Relaxed structures from a DFT study of CH3CH(CH3)N adsorbed on Si-terminated CoSi2(111)

They can include metastable forms and reference structures, such as a clean host or a free molecule. Learned potentials proposed many of the starting structures, and made any amorphous part.

A slab (C3Co36H7NSi72), relaxed in rev-vdW-DF2 with the first 54 atoms held:
119
Lattice="11.3475 0 0 -5.6737 9.8272 0 0 0 27.5" pbc="T T F"
Si 0 2.184 6
Si 3.783 2.184 6
Si 7.565 2.184 6
Si -1.891 5.46 6
Si 1.891 5.46 6
Si 5.674 5.46 6
Si -3.782 8.735 6
Si 0 8.735 6
Si 3.783 8.735 6
Co 1.891 1.092 6.772
Co 5.674 1.092 6.772
Co 9.456 1.092 6.772
Co 0 4.368 6.772
Co 3.783 4.368 6.772
Co 7.565 4.368 6.772
Co -1.891 7.643 6.772
Co 1.891 7.643 6.772
Co 5.674 7.643 6.772
Si 0 0 7.544
Si 3.783 0 7.544
Si 7.565 0 7.544
Si -1.891 3.276 7.544
Si 1.891 3.276 7.544
Si 5.674 3.276 7.544
Si -3.783 6.552 7.544
Si 0 6.552 7.544
Si 3.783 6.552 7.544
Si 1.891 1.092 9.088
Si 5.674 1.092 9.088
Si 9.456 1.092 9.088
Si 0 4.368 9.088
Si 3.783 4.368 9.088
Si 7.565 4.368 9.088
Si -1.891 7.643 9.088
Si 1.891 7.643 9.088
Si 5.674 7.643 9.088
Co 0 0 9.861
Co 3.783 0 9.861
Co 7.565 0 9.861
Co -1.891 3.276 9.861
Co 1.891 3.276 9.861
Co 5.674 3.276 9.861
Co -3.783 6.552 9.861
Co 0 6.552 9.861
Co 3.783 6.552 9.861
Si 0 2.184 10.633
Si 3.783 2.184 10.633
Si 7.565 2.184 10.633
Si -1.891 5.46 10.633
Si 1.891 5.46 10.633
Si 5.674 5.46 10.633
Si -3.782 8.735 10.633
Si 0 8.735 10.633
Si 3.783 8.735 10.633
Si -1.862 3.257 12.187
Si 1.925 3.279 12.195
Si 5.701 3.26 12.187
Si -3.756 6.542 12.189
Si 0.028 6.541 12.179
Si 3.807 6.542 12.191
Si -5.654 9.809 12.193
Si -1.848 9.812 12.195
Si 1.917 9.805 12.193
Co 0.031 2.172 12.931
Co 3.813 2.176 12.942
Co 7.587 2.168 12.929
Co -1.865 5.446 12.929
Co 5.695 5.447 12.93
Co -3.755 8.729 12.932
Co 1.913 5.473 12.958
Co 0.039 8.708 12.965
Co 3.797 8.716 12.95
Si 1.916 1.086 13.707
Si 5.696 1.076 13.714
Si 9.476 1.082 13.705
Si 0.015 4.361 13.697
Si 3.798 4.362 13.712
Si 7.578 4.354 13.691
Si -1.872 7.628 13.7
Si 5.693 7.633 13.707
Si 1.921 7.641 13.797
Si 0.024 2.175 15.24
Si 7.585 2.182 15.235
Si -1.922 5.423 15.222
Si 5.697 5.45 15.236
Si -3.758 8.729 15.24
Si 3.812 2.18 15.262
Si 1.891 5.463 15.252
Si 0.026 8.689 15.27
Si 3.785 8.722 15.274
Co 1.912 1.084 16.014
Co 5.698 1.054 16.016
Co 9.49 1.089 16.008
Co 7.558 4.348 15.999
Co -0.001 4.373 15.996
Co 3.775 4.377 16.018
Co -1.877 7.615 16.001
Co 5.704 7.65 16.01
Co 1.94 7.637 16.243
Si 0.029 0.004 16.687
Si 7.608 0.088 16.685
Si 1.885 3.263 16.672
Si 5.67 3.258 16.7
Si 9.457 3.266 16.675
Si 3.897 6.528 16.685
Si 7.568 6.537 16.68
Si -1.886 9.813 16.678
Si -0.118 6.48 16.805
N 1.089 7.108 17.833
H 2.353 5.995 19.043
H 3.122 8.361 19.136
C 1.591 6.806 19.156
H -0.001 5.391 19.61
C 2.292 8.018 19.772
H 1.579 8.849 19.891
C 0.465 6.286 20.052
H -0.31 7.058 20.174
H 2.7 7.761 20.761
H 0.852 6.019 21.045

A slab (C3Co36H7NSi72), relaxed in rev-vdW-DF2 with the first 54 atoms held:
119
Lattice="11.3475 0 0 -5.6737 9.8272 0 0 0 27.5" pbc="T T F"
Si 0 2.184 6
Si 3.783 2.184 6
Si 7.565 2.184 6
Si -1.891 5.46 6
Si 1.891 5.46 6
Si 5.674 5.46 6
Si -3.782 8.735 6
Si 0 8.735 6
Si 3.783 8.735 6
Co 1.891 1.092 6.772
Co 5.674 1.092 6.772
Co 9.456 1.092 6.772
Co 0 4.368 6.772
Co 3.783 4.368 6.772
Co 7.565 4.368 6.772
Co -1.891 7.643 6.772
Co 1.891 7.643 6.772
Co 5.674 7.643 6.772
Si 0 0 7.544
Si 3.783 0 7.544
Si 7.565 0 7.544
Si -1.891 3.276 7.544
Si 1.891 3.276 7.544
Si 5.674 3.276 7.544
Si -3.783 6.552 7.544
Si 0 6.552 7.544
Si 3.783 6.552 7.544
Si 1.891 1.092 9.088
Si 5.674 1.092 9.088
Si 9.456 1.092 9.088
Si 0 4.368 9.088
Si 3.783 4.368 9.088
Si 7.565 4.368 9.088
Si -1.891 7.643 9.088
Si 1.891 7.643 9.088
Si 5.674 7.643 9.088
Co 0 0 9.861
Co 3.783 0 9.861
Co 7.565 0 9.861
Co -1.891 3.276 9.861
Co 1.891 3.276 9.861
Co 5.674 3.276 9.861
Co -3.783 6.552 9.861
Co 0 6.552 9.861
Co 3.783 6.552 9.861
Si 0 2.184 10.633
Si 3.783 2.184 10.633
Si 7.565 2.184 10.633
Si -1.891 5.46 10.633
Si 1.891 5.46 10.633
Si 5.674 5.46 10.633
Si -3.782 8.735 10.633
Si 0 8.735 10.633
Si 3.783 8.735 10.633
Si -1.854 3.265 12.185
Si 1.925 3.257 12.194
Si 5.698 3.263 12.184
Si -3.752 6.53 12.194
Si 0.057 6.527 12.201
Si 3.787 6.528 12.197
Si -5.647 9.814 12.191
Si -1.854 9.811 12.19
Si 1.923 9.819 12.188
Co 0.026 2.177 12.938
Co 3.814 2.172 12.939
Co 7.59 2.181 12.926
Co -1.84 5.448 12.931
Co 5.673 5.446 12.926
Co -3.755 8.724 12.931
Co 0.039 8.722 12.938
Co 3.801 8.719 12.933
Co 1.922 5.412 12.999
Si 1.914 1.087 13.71
Si 5.702 1.081 13.713
Si 9.476 1.08 13.695
Si 7.587 4.379 13.685
Si -1.859 7.633 13.704
Si 1.914 7.619 13.722
Si 5.689 7.631 13.698
Si 0.009 4.34 13.777
Si 3.821 4.335 13.781
Si 0.043 2.144 15.248
Si 3.797 2.142 15.241
Si 7.59 2.197 15.196
Si -1.847 5.447 15.246
Si 5.684 5.458 15.233
Si 3.794 8.724 15.248
Si -3.752 8.751 15.236
Si 1.928 5.36 15.332
Si 0.048 8.733 15.258
Co 1.923 1.079 16.021
Co 5.717 1.101 16.025
Co 9.465 1.088 15.993
Co 7.579 4.496 15.973
Co -1.836 7.64 16.006
Co 1.919 7.578 16.023
Co 5.676 7.641 15.998
Co -0.059 4.287 16.133
Co 3.928 4.27 16.142
Si -3.755 6.668 16.605
Si 0.015 6.524 16.703
Si 3.809 6.523 16.706
Si -1.85 9.81 16.7
Si 1.917 9.785 16.683
Si 5.674 9.814 16.692
Si 1.916 3.256 16.765
Si 9.262 3.167 16.882
Si 5.979 3.152 16.974
N 7.647 3.614 17.761
H 6.063 5.63 18.804
H -2.824 5.092 18.984
C 7.767 4.288 19.089
C 6.454 4.913 19.543
H 5.688 4.138 19.714
H 9.245 2.849 19.801
C 8.274 3.267 20.107
H 7.558 2.436 20.203
H 6.605 5.454 20.488
H 8.398 3.738 21.093

A slab (C3Co36H7NSi72), relaxed in rev-vdW-DF2 with the first 54 atoms held:
119
Lattice="11.3475 0 0 -5.6737 9.8272 0 0 0 27.5" pbc="T T F"
Si 0 2.184 6
Si 3.783 2.184 6
Si 7.565 2.184 6
Si -1.891 5.46 6
Si 1.891 5.46 6
Si 5.674 5.46 6
Si -3.782 8.735 6
Si 0 8.735 6
Si 3.783 8.735 6
Co 1.891 1.092 6.772
Co 5.674 1.092 6.772
Co 9.456 1.092 6.772
Co 0 4.368 6.772
Co 3.783 4.368 6.772
Co 7.565 4.368 6.772
Co -1.891 7.643 6.772
Co 1.891 7.643 6.772
Co 5.674 7.643 6.772
Si 0 0 7.544
Si 3.783 0 7.544
Si 7.565 0 7.544
Si -1.891 3.276 7.544
Si 1.891 3.276 7.544
Si 5.674 3.276 7.544
Si -3.783 6.552 7.544
Si 0 6.552 7.544
Si 3.783 6.552 7.544
Si 1.891 1.092 9.088
Si 5.674 1.092 9.088
Si 9.456 1.092 9.088
Si 0 4.368 9.088
Si 3.783 4.368 9.088
Si 7.565 4.368 9.088
Si -1.891 7.643 9.088
Si 1.891 7.643 9.088
Si 5.674 7.643 9.088
Co 0 0 9.861
Co 3.783 0 9.861
Co 7.565 0 9.861
Co -1.891 3.276 9.861
Co 1.891 3.276 9.861
Co 5.674 3.276 9.861
Co -3.783 6.552 9.861
Co 0 6.552 9.861
Co 3.783 6.552 9.861
Si 0 2.184 10.633
Si 3.783 2.184 10.633
Si 7.565 2.184 10.633
Si -1.891 5.46 10.633
Si 1.891 5.46 10.633
Si 5.674 5.46 10.633
Si -3.782 8.735 10.633
Si 0 8.735 10.633
Si 3.783 8.735 10.633
Si -1.861 3.258 12.188
Si 1.925 3.281 12.195
Si 5.702 3.262 12.188
Si -3.756 6.543 12.188
Si 0.027 6.541 12.179
Si 3.804 6.543 12.192
Si -5.655 9.809 12.194
Si -1.848 9.814 12.196
Si 1.918 9.807 12.192
Co 0.033 2.173 12.93
Co 3.814 2.178 12.94
Co 7.588 2.169 12.93
Co -1.866 5.447 12.928
Co 5.695 5.449 12.927
Co -3.754 8.73 12.934
Co 1.911 5.475 12.961
Co 0.04 8.71 12.963
Co 3.795 8.717 12.954
Si 1.918 1.088 13.706
Si 5.696 1.078 13.714
Si 9.477 1.084 13.705
Si 0.015 4.362 13.701
Si 3.798 4.365 13.711
Si 7.577 4.355 13.691
Si -1.871 7.627 13.7
Si 5.693 7.634 13.707
Si 1.92 7.642 13.8
Si 0.025 2.181 15.238
Si 7.587 2.181 15.237
Si -1.922 5.424 15.22
Si 5.698 5.452 15.234
Si -3.756 8.73 15.242
Si 3.816 2.183 15.261
Si 1.885 5.473 15.261
Si 0.023 8.696 15.261
Si 3.784 8.72 15.279
Co 1.914 1.088 16.012
Co 5.7 1.052 16.018
Co 9.495 1.091 16.008
Co 7.558 4.348 15.998
Co 0 4.375 16.003
Co 3.777 4.384 16.014
Co -1.871 7.612 16.002
Co 5.704 7.651 16.008
Co 1.927 7.649 16.258
Si 0.03 0.005 16.685
Si 7.616 0.095 16.7
Si 1.891 3.268 16.669
Si 5.668 3.259 16.698
Si 9.459 3.269 16.676
Si 3.898 6.528 16.697
Si 7.569 6.539 16.677
Si -1.888 9.815 16.675
Si -0.118 6.468 16.826
N 1.072 7.163 17.834
C 1.367 7.326 19.242
H 2.331 7.864 19.317
H 2.298 5.359 19.418
H 0.181 9.149 19.418
H 0.57 5.399 19.859
C 1.519 5.956 19.914
H -0.69 7.657 19.863
C 0.281 8.173 19.916
H 1.792 6.081 20.972
H 0.534 8.342 20.973

A slab (C3Co36H7NSi72), relaxed in rev-vdW-DF2 with the first 54 atoms held:
119
Lattice="11.3475 0 0 -5.6737 9.8272 0 0 0 27.5" pbc="T T F"
Si 0 2.184 6
Si 3.783 2.184 6
Si 7.565 2.184 6
Si -1.891 5.46 6
Si 1.891 5.46 6
Si 5.674 5.46 6
Si -3.782 8.735 6
Si 0 8.735 6
Si 3.783 8.735 6
Co 1.891 1.092 6.772
Co 5.674 1.092 6.772
Co 9.456 1.092 6.772
Co 0 4.368 6.772
Co 3.783 4.368 6.772
Co 7.565 4.368 6.772
Co -1.891 7.643 6.772
Co 1.891 7.643 6.772
Co 5.674 7.643 6.772
Si 0 0 7.544
Si 3.783 0 7.544
Si 7.565 0 7.544
Si -1.891 3.276 7.544
Si 1.891 3.276 7.544
Si 5.674 3.276 7.544
Si -3.783 6.552 7.544
Si 0 6.552 7.544
Si 3.783 6.552 7.544
Si 1.891 1.092 9.088
Si 5.674 1.092 9.088
Si 9.456 1.092 9.088
Si 0 4.368 9.088
Si 3.783 4.368 9.088
Si 7.565 4.368 9.088
Si -1.891 7.643 9.088
Si 1.891 7.643 9.088
Si 5.674 7.643 9.088
Co 0 0 9.861
Co 3.783 0 9.861
Co 7.565 0 9.861
Co -1.891 3.276 9.861
Co 1.891 3.276 9.861
Co 5.674 3.276 9.861
Co -3.783 6.552 9.861
Co 0 6.552 9.861
Co 3.783 6.552 9.861
Si 0 2.184 10.633
Si 3.783 2.184 10.633
Si 7.565 2.184 10.633
Si -1.891 5.46 10.633
Si 1.891 5.46 10.633
Si 5.674 5.46 10.633
Si -3.782 8.735 10.633
Si 0 8.735 10.633
Si 3.783 8.735 10.633
Si -1.861 3.258 12.188
Si 1.925 3.281 12.195
Si 5.702 3.262 12.188
Si -3.756 6.543 12.188
Si 0.027 6.541 12.179
Si 3.804 6.543 12.192
Si -5.655 9.809 12.194
Si -1.848 9.814 12.195
Si 1.918 9.808 12.192
Co 0.032 2.173 12.93
Co 3.814 2.178 12.94
Co 7.588 2.169 12.93
Co -1.866 5.447 12.928
Co 5.695 5.449 12.927
Co -3.754 8.73 12.933
Co 1.91 5.475 12.961
Co 0.04 8.71 12.963
Co 3.795 8.717 12.954
Si 1.917 1.088 13.706
Si 5.695 1.078 13.714
Si 9.477 1.084 13.705
Si 0.015 4.362 13.701
Si 3.797 4.365 13.711
Si 7.577 4.355 13.691
Si -1.871 7.627 13.7
Si 5.693 7.634 13.707
Si 1.92 7.642 13.8
Si 0.025 2.181 15.239
Si 7.586 2.181 15.237
Si -1.922 5.424 15.22
Si 5.698 5.452 15.233
Si -3.757 8.73 15.242
Si 3.815 2.183 15.261
Si 1.885 5.473 15.261
Si 0.023 8.696 15.261
Si 3.783 8.72 15.279
Co 1.914 1.088 16.012
Co 5.7 1.052 16.018
Co 9.494 1.091 16.008
Co 7.558 4.348 15.998
Co -0.001 4.375 16.003
Co 3.776 4.384 16.013
Co -1.871 7.612 16.001
Co 5.703 7.651 16.008
Co 1.926 7.649 16.259
Si 0.03 0.005 16.685
Si 7.616 0.096 16.701
Si 1.89 3.268 16.669
Si 5.668 3.259 16.698
Si 9.458 3.269 16.676
Si 3.897 6.528 16.696
Si 7.568 6.539 16.677
Si -1.889 9.814 16.675
Si -0.119 6.467 16.825
N 1.069 7.166 17.833
C 1.359 7.334 19.242
H 2.3 7.912 19.318
H 2.371 5.407 19.403
H 0.099 9.106 19.433
H 0.645 5.373 19.853
C 1.57 5.968 19.907
H -0.71 7.576 19.865
C 0.239 8.131 19.922
H 1.844 6.1 20.964
H 0.484 8.301 20.981
